Relaxed structures from a DFT study of interstitial C at the coincidence interface of Al3Sc(111) with O-terminated α-quartz SiO2(0001)

They can include metastable forms and reference structures, such as a clean host or a free molecule. Learned potentials proposed many of the starting structures, and made any amorphous part.

A periodic cell (Al60CO48Sc20Si20), relaxed in r2SCAN with the first 24 atoms held:
149
Lattice="8.6688 5.0049 0 -8.6688 5.0049 0 -0.9895 0.6145 26.0755" pbc="T T T"
Si -1.861 3.516 21.544
Si -6.321 6.066 21.567
Si 2.376 6.011 21.687
Si -1.43 8.113 21.749
O 2.099 2.583 21.96
O -2.145 4.993 22.058
O 1.904 7.372 22.425
O -1.345 9.436 22.685
O -1.459 2.54 22.798
O 2.559 5.065 23.048
O -6.461 5.19 22.994
O -0.917 7.055 22.97
Al 2.22 3.282 23.623
Al -2.137 5.674 23.707
Al 2.312 8.431 23.849
Sc 6.624 5.895 24.072
Al -0.446 3.307 24.202
Sc 0.767 5.935 24.161
Al -0.732 8.459 24.285
Al -3.807 3.241 24.42
Al 3.835 5.717 24.376
Sc -4.898 5.806 24.434
Al -7.719 5.936 24.428
Al -3.647 8.241 24.405
Sc -1.105 3.609 0.394
Al 3.294 6.043 0.424
Sc 1.786 8.499 0.445
Al 0.315 1.078 0.506
Al 1.805 3.607 0.503
Al 0.33 6.057 0.495
Al -1.142 8.585 0.478
Sc 4.641 3.515 0.646
Al -3.996 3.552 0.633
Al -5.442 6.023 0.585
Al 6.148 6.037 0.575
Al -2.571 6.082 0.627
Al -1.126 1.903 2.86
Sc 1.758 1.898 2.879
Al -5.486 4.38 2.9
Al -2.571 4.374 2.901
Al 0.3 4.394 2.861
Al 3.177 4.401 2.897
Al 6.089 4.394 2.932
Al -4.024 6.878 2.941
Sc -1.129 6.912 2.881
Al 1.752 6.891 2.872
Sc 4.632 6.872 2.909
Al 0.313 9.409 2.87
Al 0.286 2.735 5.244
Al -6.943 5.237 5.237
Al -1.164 5.236 5.242
Sc 7.513 5.242 5.244
Al 0.291 7.742 5.231
Al -2.6 2.732 5.256
Al 3.17 2.73 5.265
Sc -4.055 5.219 5.275
Sc 1.727 5.24 5.256
Al 4.618 5.224 5.275
Al -2.604 7.73 5.267
Al 3.175 7.727 5.265
Al 0.233 1.051 7.624
Sc -1.191 3.579 7.592
Al 1.682 3.572 7.611
Al -5.521 6.063 7.615
Al -2.662 6.051 7.631
Al 0.254 6.06 7.603
Al 6.035 6.073 7.613
Al -1.184 8.573 7.582
Sc 1.705 8.569 7.599
Al -4.077 3.557 7.657
Sc 4.576 3.575 7.656
Al 3.132 6.058 7.655
Sc 1.696 1.921 9.943
Al 6.147 4.426 9.935
Sc -1.181 6.874 9.918
Al -1.206 1.902 9.971
Al -5.587 4.307 10.031
Al 0.23 4.385 10.046
Al -4.087 6.833 10.002
Al 1.607 6.873 10.031
Sc 4.536 6.86 10.011
Al 0.228 9.426 9.994
Al -2.586 4.319 10.12
Al 3.083 4.432 10.104
C 3.24 5.562 11.922
Al -2.62 7.707 12.116
Al -6.941 5.427 12.163
Al 5.147 5.125 12.327
Al 2.419 3.651 12.51
Sc -4.21 4.842 12.506
Al 2.655 7.455 12.458
Al -0.176 6.777 12.556
Sc -0.639 2.014 12.783
O 0.741 3.553 13.254
O -3.419 6.576 13.321
O -8.357 5.288 13.418
O 5.975 6.294 13.54
O -4.668 3.043 13.57
O 1.137 7.794 13.598
O -0.582 5.694 13.882
O 3.232 3.168 14.008
Si 0.194 4.462 14.499
Si 4.821 6.97 14.493
Si -4.319 7.189 14.536
Si 0.533 9.071 14.485
O 3.818 5.841 15.075
O -0.86 8.56 15.109
O -0.785 3.327 15.188
O -4.924 5.807 15.17
O 1.338 4.919 15.524
O -3.358 7.871 15.633
O -3.233 2.753 15.749
O -7.252 4.706 15.678
Si 2.686 5.496 16.183
Si -5.975 5.459 16.343
Si -1.973 8.355 16.268
Si -1.86 3.241 16.419
O 2.308 6.897 16.913
O -2.076 4.713 17.013
O 6.409 4.775 16.976
O 3.216 4.384 17.23
O -6.284 6.828 17.161
O -5.344 4.371 17.343
O -1.462 7.268 17.35
O -1.38 2.179 17.539
Si 2.862 7.971 17.985
Si 2.801 3.086 18.111
Si 7.043 5.693 18.143
Si -1.636 5.84 18.086
O -0.226 10.018 18.558
O -0.21 5.409 18.689
O 4.179 7.347 18.653
O 1.518 3.455 19.01
O -4.61 7.74 19.068
O 1.714 8.259 19.079
O -2.768 5.903 19.233
O 6.05 5.74 19.431
Si 0.595 9.233 19.707
Si 0.465 4.405 19.767
Si 4.875 6.729 19.959
Si -3.768 6.818 20.114
O -0.657 3.481 20.449
O -0.386 8.253 20.535
O -7.397 5.39 20.586
O 3.743 5.969 20.837
O -3.183 2.895 20.852
O 1.171 5.371 20.855
O -4.822 5.896 20.939
O -2.875 7.745 21.118

A slab (Al60CO48Sc20Si20), relaxed in r2SCAN with the first 24 atoms held:
149
Lattice="8.6688 5.0049 0 -8.6688 5.0049 0 0 0 38.53" pbc="T T F"
Si -1.861 3.516 15.063
Si -6.321 6.066 15.087
Si 2.376 6.011 15.206
Si -1.43 8.113 15.268
O 2.099 2.583 15.479
O -2.145 4.993 15.578
O 1.904 7.372 15.944
O 7.324 4.431 16.205
O -1.459 2.54 16.318
O -6.461 5.19 16.513
O -0.917 7.055 16.489
O 2.559 5.065 16.567
Al 2.22 3.282 17.142
Al -2.137 5.674 17.226
Al 2.312 8.431 17.369
Sc 6.624 5.895 17.591
Al -0.446 3.307 17.721
Sc 0.767 5.935 17.681
Al -0.732 8.459 17.805
Al 0.95 0.931 17.948
Al -3.807 3.241 17.94
Al 5.022 3.236 17.925
Al 3.835 5.717 17.895
Sc -4.898 5.806 17.953
C -2.727 6.027 5.955
O 5.541 6.286 6.484
O -3.485 6.517 6.675
O 1.025 9.255 6.661
O -0.521 4.596 7.041
O 1.756 2.97 7.343
O 6.389 5.318 7.445
O 3.17 3.419 7.527
O 1.822 8.161 7.547
Si 0.589 4.111 7.99
Si 5.405 6.45 8.095
Si -4.519 7.281 8.093
Si 0.633 9.042 8.216
O -5.15 5.931 8.604
O 1.547 5.222 8.714
O -0.74 8.376 8.678
O -2.634 2.697 8.847
O 4.074 6.001 8.826
O -3.3 7.861 8.895
O -0.022 3.259 9.299
O -7.592 5.134 9.319
Si 2.747 5.62 9.657
Si -1.963 8.296 9.72
Si -1.502 3.191 9.897
Si -6.142 5.6 9.868
O 6.407 4.721 10.409
O -2.05 4.603 10.49
O 2.259 6.943 10.467
O -5.464 4.405 10.697
O 3.186 4.45 10.713
O 2.444 1.917 10.764
O -1.643 7.195 10.833
O -1.461 2.123 11.126
Si 2.846 8.043 11.477
Si 6.978 5.63 11.639
Si -1.717 5.753 11.563
Si 2.812 3.208 11.672
O 8.359 4.945 12.105
O 4.19 7.476 12.148
O -0.288 5.451 12.247
O 4.074 2.841 12.627
O 1.533 3.562 12.566
O 1.745 8.341 12.613
O -2.875 5.846 12.694
O 5.925 5.663 12.882
Si 0.58 9.249 13.248
Si 0.43 4.461 13.305
Si 4.847 6.75 13.425
Si -3.782 6.827 13.604
O -0.653 3.487 13.981
O -7.435 5.427 14.118
O -0.35 8.237 14.091
O 3.696 6 14.297
O -3.158 2.85 14.366
O 1.122 5.406 14.42
O -4.838 5.906 14.436
O -2.851 7.711 14.617
Sc -2.068 4.223 19.992
Al 2.33 6.655 20.019
Sc 0.827 9.114 20.042
Al -0.649 1.692 20.105
Al 0.846 4.216 20.098
Al 6.565 4.193 20.077
Al -0.626 6.668 20.097
Al 2.265 1.636 20.178
Al -4.954 4.17 20.236
Al -3.53 6.698 20.219
Al 5.188 6.65 20.171
Sc 3.683 4.129 20.25
Al -2.067 2.508 22.464
Sc 0.822 2.509 22.483
Al 3.712 2.482 22.538
Al -6.419 4.991 22.5
Al -3.506 4.983 22.503
Al -0.633 5.008 22.457
Al 2.24 5.011 22.499
Al 5.156 5.01 22.53
Al 8.047 5.013 22.473
Sc -2.063 7.525 22.483
Al 0.814 7.503 22.471
Sc 3.696 7.483 22.506
Al 0.813 0.841 24.846
Al -0.627 3.34 24.849
Sc 0.813 5.847 24.846
Al -0.624 8.347 24.847
Al -3.522 3.338 24.853
Al 2.25 3.339 24.868
Al 5.155 3.337 24.863
Sc -4.968 5.835 24.868
Al -2.072 5.849 24.852
Al 3.702 5.842 24.872
Sc 6.596 5.844 24.852
Al 2.255 8.339 24.862
Al -0.634 1.679 27.217
Al 2.258 1.673 27.229
Al -4.971 4.175 27.226
Sc -2.079 4.176 27.185
Al 0.803 4.187 27.242
Sc 3.695 4.173 27.229
Al 6.594 4.178 27.217
Al -3.52 6.678 27.215
Al -0.629 6.671 27.237
Al 2.246 6.67 27.247
Al 5.144 6.676 27.225
Sc 0.812 9.18 27.217
Sc 0.813 2.469 29.587
Al 3.703 2.515 29.589
Al -2.054 2.56 29.567
Al -6.432 4.951 29.622
Al -3.472 5.008 29.569
Al 5.08 5.026 29.623
Al 8.04 5.015 29.585
Sc -2.116 7.544 29.58
Sc 3.72 7.527 29.6
Al -0.62 5.02 29.668
Al 2.183 5.009 29.721
Al 0.769 7.462 29.719
Al 2.405 3.298 31.935
Sc -4.875 5.787 31.868
Sc 6.579 5.956 31.865
Al 2.14 8.305 31.948
Al -0.599 8.504 31.926
Al 0.893 0.734 32.026
Al 5.09 3.474 32.027
Al 3.596 5.776 31.952

A slab (Al60CO48Sc20Si20, net moment 1.6 μB), relaxed in r2SCAN with the first 24 atoms held:
149
Lattice="8.6688 5.0049 0 -8.6688 5.0049 0 0 0 38.53" pbc="T T F"
Si -1.861 3.516 15.063
Si -6.321 6.066 15.087
Si 2.376 6.011 15.206
Si -1.43 8.113 15.268
O 2.099 2.583 15.479
O -2.145 4.993 15.578
O 1.904 7.372 15.944
O 7.324 4.431 16.205
O -1.459 2.54 16.318
O -6.461 5.19 16.513
O -0.917 7.055 16.489
O 2.559 5.065 16.567
Al 2.22 3.282 17.142
Al -2.137 5.674 17.226
Al 2.312 8.431 17.369
Sc 6.624 5.895 17.591
Al -0.446 3.307 17.721
Sc 0.767 5.935 17.681
Al -0.732 8.459 17.805
Al 0.95 0.931 17.948
Al -3.807 3.241 17.94
Al 5.022 3.236 17.925
Al 3.835 5.717 17.895
Sc -4.898 5.806 17.953
C 5.863 6.343 6.152
O 4.869 7.177 6.442
O -3.671 6.911 6.468
O 0.297 4.521 6.667
O 1.236 8.989 6.781
O 6.181 5.73 7.311
O 3.024 3.216 7.641
O 1.901 7.964 7.835
Si -4.358 7.16 7.872
O 1.757 2.624 8.033
Si 0.656 3.905 8.069
Si 4.967 6.663 8.05
Si 0.723 8.978 8.316
O 3.765 5.823 8.635
O -4.968 5.881 8.675
O -0.728 8.455 8.713
O -0.563 3.171 8.878
O -3.326 7.878 8.921
O -3.151 2.711 9.116
O 1.253 5.007 9.123
O -7.501 5.134 9.345
Si 2.613 5.56 9.738
Si -2.001 8.304 9.691
Si -6.033 5.641 9.841
Si -1.796 3.18 9.883
O 6.374 4.719 10.436
O -2.102 4.63 10.523
O 2.265 6.967 10.469
O 2.473 1.93 10.801
O -5.442 4.448 10.78
O 3.218 4.514 10.836
O -1.614 7.221 10.839
O -1.502 2.141 11.101
Si 2.843 8.072 11.482
Si 6.96 5.639 11.621
Si -1.716 5.792 11.561
Si 2.834 3.207 11.698
O 8.355 4.996 12.118
O 4.165 7.478 12.187
O -0.291 5.446 12.251
O 1.535 3.546 12.595
O 1.724 8.327 12.626
O 4.068 2.858 12.702
O -2.841 5.879 12.738
O 5.941 5.685 12.907
Si 0.571 9.261 13.228
Si 0.431 4.459 13.297
Si 4.848 6.751 13.435
Si -3.778 6.831 13.632
O -0.647 3.49 14.001
O -7.436 5.417 14.139
O -0.367 8.254 14.089
O 3.718 5.994 14.343
O -3.171 2.85 14.403
O 1.116 5.402 14.439
O -4.821 5.9 14.487
O -2.872 7.707 14.69
Sc -2.069 4.223 19.995
Al 2.33 6.654 20.022
Sc 0.826 9.113 20.046
Al -0.65 1.692 20.105
Al 0.844 4.216 20.102
Al 6.563 4.192 20.079
Al -0.626 6.667 20.102
Al 2.266 1.636 20.179
Al -4.955 4.17 20.239
Al -3.532 6.698 20.223
Al 5.188 6.651 20.173
Sc 3.682 4.128 20.252
Al -2.069 2.507 22.466
Sc 0.821 2.508 22.484
Al 3.711 2.48 22.539
Al -6.419 4.99 22.503
Al -3.508 4.983 22.506
Al -0.634 5.007 22.459
Al 2.239 5.01 22.502
Al 5.154 5.01 22.532
Al 8.045 5.012 22.474
Sc -2.064 7.524 22.487
Al 0.813 7.501 22.473
Sc 3.694 7.483 22.51
Al 0.812 0.84 24.848
Sc 0.812 5.846 24.848
Al -0.625 8.346 24.849
Al -3.523 3.337 24.856
Al -0.628 3.34 24.851
Al 2.249 3.338 24.87
Al 5.154 3.336 24.866
Sc -4.97 5.834 24.871
Al -2.074 5.849 24.855
Al 3.7 5.841 24.875
Sc 6.595 5.843 24.854
Al 2.253 8.338 24.865
Al -0.636 1.678 27.219
Al 2.256 1.672 27.232
Al -4.972 4.175 27.229
Sc -2.08 4.175 27.187
Al 0.802 4.186 27.244
Sc 3.694 4.172 27.231
Al 6.593 4.177 27.219
Al -3.521 6.678 27.218
Al -0.63 6.67 27.239
Al 2.244 6.669 27.249
Al 5.143 6.675 27.227
Sc 0.811 9.179 27.219
Sc 0.811 2.468 29.589
Al 3.702 2.514 29.591
Al -2.055 2.559 29.569
Al -6.434 4.95 29.625
Al -3.474 5.007 29.571
Al 5.078 5.025 29.625
Al 8.039 5.014 29.587
Sc -2.117 7.544 29.583
Sc 3.719 7.526 29.602
Al -0.622 5.02 29.67
Al 2.181 5.008 29.723
Al 0.768 7.461 29.722
Al 2.403 3.298 31.938
Sc -4.876 5.787 31.87
Sc 6.578 5.955 31.868
Al -0.6 8.503 31.929
Al 0.891 0.734 32.028
Al 5.088 3.473 32.03
Al 3.594 5.776 31.955
Al 2.139 8.305 31.951

A slab (Al60CO48Sc20Si20, net moment 1 μB), relaxed in r2SCAN with the first 24 atoms held:
149
Lattice="8.6688 5.0049 0 -8.6688 5.0049 0 0 0 38.53" pbc="T T F"
Si -1.861 3.516 15.063
Si -6.321 6.066 15.087
Si 2.376 6.011 15.206
Si -1.43 8.113 15.268
O 2.099 2.583 15.479
O -2.145 4.993 15.578
O 1.904 7.372 15.944
O 7.324 4.431 16.205
O -1.459 2.54 16.318
O -6.461 5.19 16.513
O -0.917 7.055 16.489
O 2.559 5.065 16.567
Al 2.22 3.282 17.142
Al -2.137 5.674 17.226
Al 2.312 8.431 17.369
Sc 6.624 5.895 17.591
Al -0.446 3.307 17.721
Sc 0.767 5.935 17.681
Al -0.732 8.459 17.805
Al 0.95 0.931 17.948
Al -3.807 3.241 17.94
Al 5.022 3.236 17.925
Al 3.835 5.717 17.895
Sc -4.898 5.806 17.953
Al -1.653 5.728 6.383
O 5.67 6.446 6.511
O 0.862 9.167 6.655
O -3.139 6.43 6.977
O -0.394 4.742 7.08
O 1.81 2.856 7.442
O 3.252 3.228 7.383
O 6.512 5.456 7.458
O 1.626 8.041 7.522
Si -4.279 7.077 7.928
Si 0.713 4.028 8.026
Si 5.409 6.463 8.115
Si 0.548 9.028 8.24
O -5.128 5.879 8.594
O 4.067 5.905 8.733
O -0.84 8.389 8.712
O 1.56 5.163 8.781
O -2.758 2.726 8.948
O -0.142 3.19 9.136
O -3.455 7.913 9.067
O -7.585 5.11 9.301
Si 2.797 5.617 9.68
Si -6.129 5.638 9.824
Si -2.072 8.321 9.767
Si -1.549 3.198 9.919
O 6.388 4.784 10.432
O 2.334 6.999 10.389
O -1.98 4.66 10.461
O 2.388 1.976 10.699
O -5.491 4.483 10.76
O 3.2 4.512 10.795
O -1.649 7.251 10.899
O -1.42 2.161 11.153
Si 2.851 8.082 11.466
Si -1.694 5.79 11.583
Si 2.816 3.2 11.662
Si 6.99 5.66 11.662
O 8.363 4.961 12.115
O 4.19 7.506 12.149
O -0.263 5.458 12.249
O 4.074 2.791 12.603
O 1.54 3.549 12.576
O 1.715 8.295 12.589
O -2.856 5.815 12.713
O 5.937 5.705 12.901
Si 0.584 9.236 13.24
Si 0.439 4.454 13.309
Si 4.838 6.775 13.429
Si -3.776 6.807 13.605
O -0.66 3.486 13.972
O -7.412 5.408 14.107
O -0.35 8.236 14.091
O 3.688 6.008 14.286
O -3.176 2.868 14.383
O 1.119 5.395 14.434
O -4.83 5.902 14.453
O -2.848 7.71 14.607
Sc -2.066 4.222 19.985
Al 2.33 6.656 20.02
Sc 0.827 9.116 20.041
Al -0.648 1.692 20.106
Al 0.848 4.218 20.096
Al 6.566 4.193 20.08
Al -0.624 6.668 20.101
Al 2.266 1.638 20.176
Al -4.953 4.172 20.236
Al 5.191 6.649 20.171
Al -3.529 6.698 20.219
Sc 3.685 4.131 20.251
Al -2.065 2.506 22.462
Sc 0.823 2.509 22.475
Al 3.714 2.483 22.535
Al -6.421 4.99 22.499
Al -3.504 4.983 22.498
Al -0.633 5.01 22.455
Al 2.238 5.015 22.496
Al 5.157 5.012 22.534
Al 8.05 5.012 22.481
Sc -2.063 7.527 22.491
Al 0.815 7.509 22.475
Sc 3.696 7.483 22.501
Al 0.808 0.833 24.845
Al -3.519 3.336 24.836
Al -0.623 3.333 24.837
Al 2.244 3.34 24.848
Al -2.064 5.854 24.843
Al 5.164 3.336 24.87
Sc -4.965 5.84 24.866
Al 3.702 5.849 24.862
Sc 6.598 5.836 24.873
Sc 0.808 5.852 24.859
Al 2.247 8.347 24.857
Al -0.621 8.351 24.869
Sc -2.066 4.168 27.132
Al 2.223 1.674 27.186
Al -4.952 4.177 27.205
Al 0.788 4.197 27.235
Sc 3.681 4.188 27.188
Al -3.491 6.68 27.213
Al 2.24 6.689 27.235
Al 5.166 6.67 27.236
Al -0.655 1.669 27.263
Al 6.595 4.171 27.294
Al -0.642 6.687 27.288
Sc 0.813 9.199 27.254
Al 3.686 2.478 29.412
Al -3.423 4.934 29.482
Sc 3.73 7.519 29.536
Sc 0.832 2.504 29.572
Al -6.345 5.009 29.595
Al 2.149 5.045 29.603
Al 4.996 4.967 29.642
Al -2.036 2.521 29.667
Al -0.633 5.011 29.662
Sc -2.137 7.534 29.755
Al 0.81 7.521 29.769
Al 7.977 5.073 29.859
C 4.666 3.05 31.129
Sc -4.543 5.991 31.73
Al 2.748 3.503 31.805
Al 3.238 6.047 31.918
Al 2.332 8.527 31.927
Al 1.195 0.859 31.962
Al -0.325 8.454 32.069
Sc 5.688 4.443 32.283

A slab (Al60O48Sc20Si20, net moment 1 μB), relaxed in r2SCAN with the first 24 atoms held:
148
Lattice="8.6688 5.0049 0 -8.6688 5.0049 0 0 0 38.53" pbc="T T F"
Si -1.861 3.516 15.063
Si -6.321 6.066 15.087
Si 2.376 6.011 15.206
Si -1.43 8.113 15.268
O 2.099 2.583 15.479
O -2.145 4.993 15.578
O 1.904 7.372 15.944
O 7.324 4.431 16.205
O -1.459 2.54 16.318
O -6.461 5.19 16.513
O -0.917 7.055 16.489
O 2.559 5.065 16.567
Al 2.22 3.282 17.142
Al -2.137 5.674 17.226
Al 2.312 8.431 17.369
Sc 6.624 5.895 17.591
Al -0.446 3.307 17.721
Sc 0.767 5.935 17.681
Al -0.732 8.459 17.805
Al 0.95 0.931 17.948
Al -3.807 3.241 17.94
Al 5.022 3.236 17.925
Al 3.835 5.717 17.895
Sc -4.898 5.806 17.953
Al -1.65 5.735 6.386
O 5.675 6.448 6.512
O 0.863 9.172 6.655
O -3.14 6.431 6.976
O -0.394 4.743 7.082
O 1.809 2.854 7.447
O 3.251 3.227 7.38
O 6.514 5.456 7.459
O 1.628 8.046 7.521
Si -4.279 7.077 7.927
Si 0.712 4.027 8.028
Si 5.409 6.462 8.116
Si 0.549 9.031 8.24
O -5.126 5.879 8.596
O 4.065 5.905 8.73
O -0.84 8.392 8.711
O 1.559 5.162 8.784
O -2.759 2.724 8.952
O -0.143 3.187 9.136
O -3.455 7.914 9.065
O -7.585 5.111 9.302
Si 2.797 5.618 9.679
Si -6.128 5.639 9.825
Si -2.071 8.322 9.766
Si -1.549 3.197 9.92
O 6.388 4.784 10.433
O 2.335 7.002 10.386
O -1.979 4.659 10.461
O 2.39 1.978 10.699
O -5.491 4.485 10.763
O 3.201 4.515 10.795
O -1.648 7.25 10.896
O -1.419 2.16 11.155
Si 2.852 8.082 11.465
Si -1.695 5.791 11.582
Si 2.816 3.203 11.662
Si 6.99 5.659 11.662
O 8.363 4.959 12.115
O 4.191 7.504 12.147
O -0.264 5.459 12.25
O 4.074 2.794 12.604
O 1.539 3.551 12.574
O 1.716 8.294 12.589
O -2.858 5.816 12.711
O 5.938 5.704 12.902
Si 0.585 9.235 13.241
Si 0.438 4.454 13.309
Si 4.838 6.774 13.429
Si -3.776 6.808 13.604
O -0.66 3.486 13.972
O -7.412 5.407 14.107
O -0.349 8.235 14.092
O 3.688 6.008 14.286
O -3.175 2.868 14.382
O 1.119 5.395 14.434
O -4.83 5.902 14.451
O -2.848 7.71 14.607
Sc -2.066 4.224 19.988
Al 2.332 6.657 20.019
Sc 0.829 9.117 20.042
Al -0.646 1.694 20.105
Al 0.848 4.219 20.097
Al 6.567 4.194 20.076
Al -0.623 6.67 20.099
Al 2.268 1.637 20.178
Sc 3.684 4.131 20.249
Al -4.952 4.172 20.238
Al -3.528 6.699 20.218
Al 5.189 6.651 20.171
Al -2.064 2.513 22.46
Sc 0.823 2.512 22.478
Al 3.714 2.48 22.536
Al -6.418 4.99 22.504
Al -3.504 4.988 22.503
Al -0.635 5.012 22.46
Al 2.236 5.016 22.492
Al 5.157 5.011 22.528
Al 8.053 5.015 22.473
Sc -2.06 7.528 22.482
Al 0.818 7.508 22.472
Sc 3.7 7.484 22.507
Al 0.815 0.838 24.848
Al -3.511 3.348 24.846
Al -0.63 3.345 24.846
Sc 6.603 5.848 24.846
Al -0.611 8.351 24.844
Al 2.25 3.338 24.851
Al 5.163 3.336 24.858
Sc -4.965 5.836 24.881
Al -2.066 5.858 24.852
Sc 0.818 5.852 24.859
Al 3.708 5.851 24.868
Al 2.26 8.345 24.865
Al -0.666 1.675 27.238
Al 2.255 1.668 27.221
Sc -2.078 4.193 27.178
Al 0.786 4.19 27.227
Sc 3.682 4.172 27.178
Al 6.609 4.163 27.195
Al -3.527 6.676 27.237
Al 5.145 6.704 27.209
Sc 0.824 9.181 27.236
Al -4.96 4.169 27.258
Al -0.627 6.68 27.25
Al 2.249 6.679 27.259
Al 5.23 5.093 29.413
Sc 0.817 2.488 29.529
Al 3.731 2.58 29.624
Al -6.406 4.996 29.619
Al -3.478 4.981 29.624
Al 2.22 4.983 29.599
Sc -2.109 7.531 29.606
Sc 3.699 7.513 29.646
Al -2.057 2.526 29.671
Al -0.621 5.007 29.677
Al 7.996 5.056 29.691
Al 0.771 7.477 29.815
Al 0.801 0.832 31.894
Sc -4.901 5.928 31.895
Al -0.705 8.517 31.949
Al 2.222 3.303 32.007
Sc 4.937 4.115 31.955
Al 2.636 6.023 32.013
Al 2.052 8.55 32.037

A slab (Al60CO48Sc20Si20, net moment 0.6 μB), relaxed in r2SCAN with the first 24 atoms held:
149
Lattice="8.6688 5.0049 0 -8.6688 5.0049 0 0 0 38.53" pbc="T T F"
Si -1.861 3.516 15.063
Si -6.321 6.066 15.087
Si 2.376 6.011 15.206
Si -1.43 8.113 15.268
O 2.099 2.583 15.479
O -2.145 4.993 15.578
O 1.904 7.372 15.944
O 7.324 4.431 16.205
O -1.459 2.54 16.318
O -6.461 5.19 16.513
O -0.917 7.055 16.489
O 2.559 5.065 16.567
Al 2.22 3.282 17.142
Al -2.137 5.674 17.226
Al 2.312 8.431 17.369
Sc 6.624 5.895 17.591
Al -0.446 3.307 17.721
Sc 0.767 5.935 17.681
Al -0.732 8.459 17.805
Al 0.95 0.931 17.948
Al -3.807 3.241 17.94
Al 5.022 3.236 17.925
Al 3.835 5.717 17.895
Sc -4.898 5.806 17.953
C 5.426 4.28 6.543
O 5.109 3.052 6.796
O 0.731 8.531 6.811
O 3.403 7.04 6.936
O 0.872 5.513 7.14
Al 1.662 7.072 7.237
O 5.263 5.184 7.43
O 1.659 3.043 7.942
O 2.983 3.681 7.989
Si 4.482 6.619 8.005
Si 4.198 2.598 8.189
Si 0.737 4.409 8.271
O -5.046 6.117 8.408
Si 0.551 8.858 8.384
O -3.059 2.683 8.463
O -0.71 3.727 8.516
O -7.529 5.283 8.948
O -1.011 8.775 8.873
O 1.442 7.633 8.956
O 3.827 6.067 9.354
O -3.47 7.92 9.377
Si -1.889 3.201 9.476
Si -6.104 5.653 9.594
O 1.27 4.986 9.693
Si -2.029 8.289 10.003
Si 2.62 5.608 10.309
O -1.465 1.955 10.444
O -5.534 4.358 10.421
O -2.284 4.431 10.488
O 2.467 1.882 10.654
O -1.539 6.979 10.807
O 6.348 4.484 11.025
O 3.295 4.402 11.155
O 2.323 6.799 11.352
Si -1.734 5.555 11.53
Si 2.484 8.387 11.546
Si 6.676 5.944 11.587
Si 2.824 3.005 11.761
O 1.032 9.002 11.945
O -0.296 5.169 12.163
O 5.331 6.553 12.247
O -0.877 0.682 12.74
O 4.04 2.524 12.707
O 1.513 3.282 12.666
O -5.18 3.404 12.847
O -2.785 5.689 12.781
Si 0.237 9.62 13.196
Si 0.469 4.322 13.298
Si 4.475 7.258 13.405
Si -3.725 6.64 13.687
O -0.64 3.427 14.038
O -0.406 8.378 14.048
O -7.383 5.431 14.1
O 3.667 6.127 14.28
O 1.155 5.344 14.385
O -3.211 2.91 14.472
O -4.771 5.828 14.644
O -2.836 7.636 14.656
Sc -2.07 4.224 19.994
Al 2.328 6.654 20.021
Sc 0.823 9.114 20.047
Al -0.652 1.693 20.106
Al 0.842 4.218 20.103
Al 6.562 4.191 20.079
Al -0.628 6.667 20.101
Al 2.264 1.637 20.18
Al -4.957 4.171 20.239
Al -3.534 6.698 20.224
Al 5.187 6.651 20.173
Sc 3.68 4.129 20.251
Al -2.07 2.509 22.466
Sc 0.819 2.509 22.486
Al 3.71 2.48 22.537
Al -6.423 4.99 22.5
Al -3.509 4.984 22.506
Al -0.638 5.007 22.46
Al 2.236 5.012 22.499
Al 5.156 5.01 22.53
Al 8.043 5.012 22.477
Sc -2.066 7.523 22.489
Al 0.81 7.504 22.474
Sc 3.693 7.483 22.51
Al 0.806 0.839 24.844
Al -3.521 3.343 24.855
Al -0.637 3.342 24.854
Al 2.245 3.338 24.869
Al 5.153 3.336 24.867
Sc -4.973 5.836 24.866
Al -2.075 5.849 24.861
Sc 0.809 5.847 24.854
Al 3.702 5.845 24.874
Sc 6.594 5.846 24.856
Al -0.632 8.346 24.853
Al 2.247 8.344 24.858
Al -0.646 1.676 27.237
Al 2.248 1.675 27.228
Al -4.971 4.19 27.226
Sc -2.083 4.173 27.198
Al 0.791 4.192 27.248
Sc 3.688 4.18 27.206
Al 6.589 4.169 27.222
Al -3.519 6.682 27.222
Al 2.238 6.678 27.243
Al 5.153 6.673 27.239
Sc 0.806 9.184 27.208
Al -0.641 6.674 27.252
Al 3.69 2.489 29.547
Al -2.06 2.545 29.641
Sc 0.8 2.48 29.591
Al -6.441 4.971 29.599
Al -3.485 5.027 29.582
Al 5.053 5.017 29.604
Al 8.034 4.994 29.606
Sc -2.13 7.561 29.639
Sc 3.724 7.55 29.57
Al -0.636 5.036 29.682
Al 2.159 5.036 29.664
Al 0.782 7.479 29.694
Al 2.581 3.393 31.854
Sc 6.527 5.704 31.899
Sc -4.926 5.827 31.85
Al 3.511 5.889 31.911
Al 2.158 8.342 31.906
Al -0.533 8.363 31.942
Al 0.856 0.704 31.979
